Relaxed structures: P-3m1 Sb2Te(0001) on Im-3m W(110)

4 cells of Sb2Te(0001) on 9 of W(110), with [1-100] along [1-12]; the film is strained by +3.5% and −4.9% in the plane and +1.4% along its normal. The learned potential PET-MAD placed the film on the substrate, for up to three pairs of terminations. DFT then relaxed up to 6 Å on each side of the interface, with the rest of the substrate held and the rest of the film rigid, and the same atoms of each slab alone.

The interface (24 Sb, 12 Te and 54 W atoms), relaxed in r2SCAN+rVV10:
90
Lattice="0 7.7376 0 -8.2069 0 0 0 0 43.2" pbc="T T F"
W -7.294 1.292 7.279
W -4.559 1.292 7.279
W -1.823 1.292 7.279
W -8.206 3.872 7.279
W -5.47 3.872 7.279
W -2.735 3.872 7.279
W -6.382 6.451 7.279
W -3.647 6.451 7.279
W -0.911 6.451 7.279
W -8.206 0.001 9.43
W -5.47 0.001 9.43
W -2.734 0.001 9.43
W -6.382 2.58 9.43
W -3.646 2.58 9.43
W -0.911 2.58 9.43
W -7.294 5.16 9.43
W -4.558 5.16 9.43
W -1.823 5.16 9.43
W -7.295 1.29 11.658
W -4.559 1.29 11.658
W -1.824 1.29 11.658
W -5.471 3.869 11.658
W -2.736 3.869 11.658
W 0 3.869 11.658
W -6.383 6.448 11.658
W -3.647 6.448 11.658
W -0.912 6.448 11.658
W -5.469 0.001 13.884
W -6.379 2.582 13.888
W -3.646 2.583 13.888
W -0.907 2.579 13.886
W -7.294 5.162 13.891
W -4.558 5.159 13.889
W -1.821 5.158 13.891
W -8.204 7.737 13.889
W -2.73 7.734 13.883
W -7.284 1.292 16.128
W -4.547 1.29 16.106
W -1.816 1.29 16.102
W -8.198 3.873 16.124
W -5.47 3.872 16.137
W -2.727 3.879 16.132
W -6.379 6.447 16.13
W -3.649 6.442 16.113
W -0.908 6.447 16.147
W -5.428 0.005 18.287
W -2.715 0.01 18.311
W -6.388 2.58 18.302
W -3.642 2.572 18.312
W -0.92 2.55 18.263
W -7.287 5.179 18.334
W -4.546 5.167 18.312
W -1.812 5.172 18.322
W -8.195 7.736 18.344
Sb -0.171 3.686 20.583
Sb -6.507 7.427 20.732
Sb -4.154 3.647 20.8
Sb -2.329 7.635 20.965
Sb -6.327 4.945 22.256
Sb -2.175 5.086 22.374
Sb -0.199 1.129 22.477
Sb -4.399 1.181 22.568
Sb -2.291 2.483 24.611
Sb -4.322 6.404 24.582
Sb -0.196 6.452 24.589
Sb -6.379 2.524 24.698
Sb -4.32 3.867 26.195
Sb -0.217 3.867 26.195
Sb -6.372 7.735 26.195
Sb -2.268 7.735 26.195
Te -4.321 1.188 28.804
Te -0.217 1.188 28.804
Te -6.372 5.056 28.804
Te -2.269 5.056 28.804
Sb -6.372 2.5 30.511
Sb -2.268 2.5 30.511
Sb -4.32 6.369 30.511
Sb -0.216 6.369 30.511
Te -6.371 0.055 32.448
Te -2.268 0.055 32.448
Te -4.319 3.924 32.448
Te -0.216 3.924 32.448
Sb -4.313 1.444 34.425
Sb -0.21 1.444 34.425
Sb -6.365 5.313 34.425
Sb -2.261 5.313 34.425
Te -6.369 2.784 36.111
Te -2.266 2.784 36.111
Te -4.317 6.653 36.111
Te -0.214 6.653 36.111

The strained slab of P-3m1 Sb2Te(0001) alone (24 Sb and 12 Te atoms), relaxed in r2SCAN+rVV10:
36
Lattice="0 7.7376 0 -8.2069 0 0 0 0 28.8" pbc="T T F"
Sb -4.251 3.656 6.689
Sb -0.146 3.656 6.688
Sb -6.302 7.526 6.691
Sb -2.2 7.525 6.692
Sb -4.25 1.104 8.22
Sb -0.147 1.104 8.22
Sb -6.302 4.971 8.219
Sb -2.198 4.97 8.219
Sb -6.3 2.574 10.618
Sb -2.197 2.574 10.618
Sb -4.249 6.442 10.617
Sb -0.145 6.442 10.617
Sb -6.301 0.03 12.141
Sb -2.197 0.03 12.141
Sb -4.249 3.899 12.141
Sb -0.146 3.899 12.141
Te -4.25 1.22 14.75
Te -0.146 1.22 14.75
Te -6.301 5.089 14.75
Te -2.198 5.089 14.75
Sb -6.301 2.533 16.457
Sb -2.197 2.533 16.457
Sb -4.249 6.401 16.457
Sb -0.145 6.401 16.457
Te -6.3 0.087 18.394
Te -2.197 0.087 18.394
Te -4.248 3.956 18.394
Te -0.145 3.956 18.394
Sb -4.242 1.476 20.372
Sb -0.139 1.476 20.372
Sb -6.294 5.345 20.372
Sb -2.191 5.345 20.372
Te -6.298 2.817 22.057
Te -2.195 2.817 22.057
Te -4.247 6.685 22.057
Te -0.143 6.685 22.057

The interface (24 Sb, 12 Te and 54 W atoms), relaxed in r2SCAN+rVV10:
90
Lattice="0 7.7376 0 -8.2069 0 0 0 0 43.2" pbc="T T F"
W -7.294 1.292 7.142
W -4.559 1.292 7.142
W -1.823 1.292 7.142
W -8.206 3.872 7.142
W -5.47 3.872 7.142
W -2.735 3.872 7.142
W -6.382 6.451 7.142
W -3.647 6.451 7.142
W -0.911 6.451 7.142
W -8.206 0.001 9.293
W -5.47 0.001 9.293
W -2.734 0.001 9.293
W -6.382 2.58 9.293
W -3.646 2.58 9.293
W -0.911 2.58 9.293
W -7.294 5.16 9.293
W -4.558 5.16 9.293
W -1.823 5.16 9.293
W -7.295 1.29 11.521
W -4.559 1.29 11.521
W -1.824 1.29 11.521
W -5.471 3.869 11.521
W -2.736 3.869 11.521
W 0 3.869 11.521
W -6.383 6.448 11.521
W -3.647 6.448 11.521
W -0.912 6.448 11.521
W -6.376 2.574 13.748
W -4.555 5.156 13.747
W -8.205 0.001 13.753
W -5.466 -0.001 13.754
W -3.64 2.573 13.753
W -0.91 2.578 13.752
W -7.296 5.162 13.751
W -1.819 5.159 13.753
W -2.732 7.736 13.758
W -7.29 1.281 15.984
W -4.552 1.284 16.017
W -1.814 1.289 16.001
W -8.193 3.872 15.97
W -5.464 3.853 15.953
W -2.731 3.865 15.987
W -3.639 6.439 15.987
W -6.373 6.453 15.988
W -0.913 6.456 16.023
W -0.877 2.593 18.135
W -7.257 5.132 18.137
W -4.554 5.125 18.119
W -2.744 0.017 18.239
W -6.369 2.566 18.181
W -3.637 2.606 18.191
W -1.81 5.165 18.201
W -8.187 7.728 18.2
W -5.474 7.735 18.192
Te -2.041 1.767 20.449
Te -4.013 6.38 20.422
Te -0.215 5.85 20.487
Te -6.133 2.221 20.842
Sb -3.926 3.515 22.24
Sb -6.224 7.402 22.378
Sb -8.157 3.616 22.63
Sb -1.937 7.391 22.827
Te -4.092 1.048 24.31
Te -6.094 4.845 24.268
Te -8.183 1.071 24.557
Te -2.052 4.943 24.591
Sb -6.132 2.506 26.477
Sb -2.029 2.506 26.477
Sb -8.184 6.375 26.477
Sb -4.08 6.375 26.477
Te -8.184 3.818 28.185
Te -4.081 3.818 28.185
Te -6.133 7.686 28.185
Te -2.029 7.686 28.185
Sb -8.185 1.141 30.789
Sb -4.081 1.141 30.789
Sb -6.133 5.01 30.789
Sb -2.03 5.01 30.789
Sb -6.133 2.489 32.311
Sb -2.03 2.489 32.311
Sb -8.185 6.357 32.311
Sb -4.081 6.357 32.311
Sb -6.131 0.029 34.657
Sb -2.027 0.029 34.657
Sb -8.182 3.898 34.657
Sb -4.079 3.898 34.657
Sb -8.182 1.376 36.189
Sb -4.078 1.376 36.189
Sb -6.13 5.244 36.189
Sb -2.026 5.244 36.189

The strained slab of P-3m1 Sb2Te(0001) alone (24 Sb and 12 Te atoms), relaxed in r2SCAN+rVV10:
36
Lattice="0 7.7376 0 -8.2069 0 0 0 0 28.8" pbc="T T F"
Te -6.043 2.153 6.699
Te -1.94 2.153 6.699
Te -8.095 6.021 6.699
Te -3.991 6.021 6.699
Sb -8.095 3.498 8.39
Sb -3.991 3.498 8.39
Sb -6.043 7.367 8.39
Sb -1.94 7.367 8.39
Te -8.096 1.012 10.364
Te -3.992 1.012 10.364
Te -6.044 4.88 10.364
Te -1.941 4.88 10.364
Sb -6.044 2.435 12.343
Sb -1.941 2.435 12.343
Sb -8.096 6.304 12.343
Sb -3.992 6.304 12.343
Te -8.096 3.747 14.051
Te -3.993 3.747 14.051
Te -6.045 7.616 14.051
Te -1.941 7.616 14.051
Sb -8.097 1.071 16.655
Sb -3.993 1.071 16.655
Sb -6.045 4.939 16.655
Sb -1.942 4.939 16.655
Sb -6.045 2.418 18.177
Sb -1.941 2.418 18.177
Sb -8.097 6.287 18.177
Sb -3.993 6.287 18.177
Sb -8.094 3.827 20.523
Sb -3.991 3.827 20.523
Sb -6.043 7.696 20.523
Sb -1.939 7.696 20.523
Sb -8.094 1.305 22.055
Sb -3.99 1.305 22.055
Sb -6.042 5.173 22.055
Sb -1.938 5.173 22.055
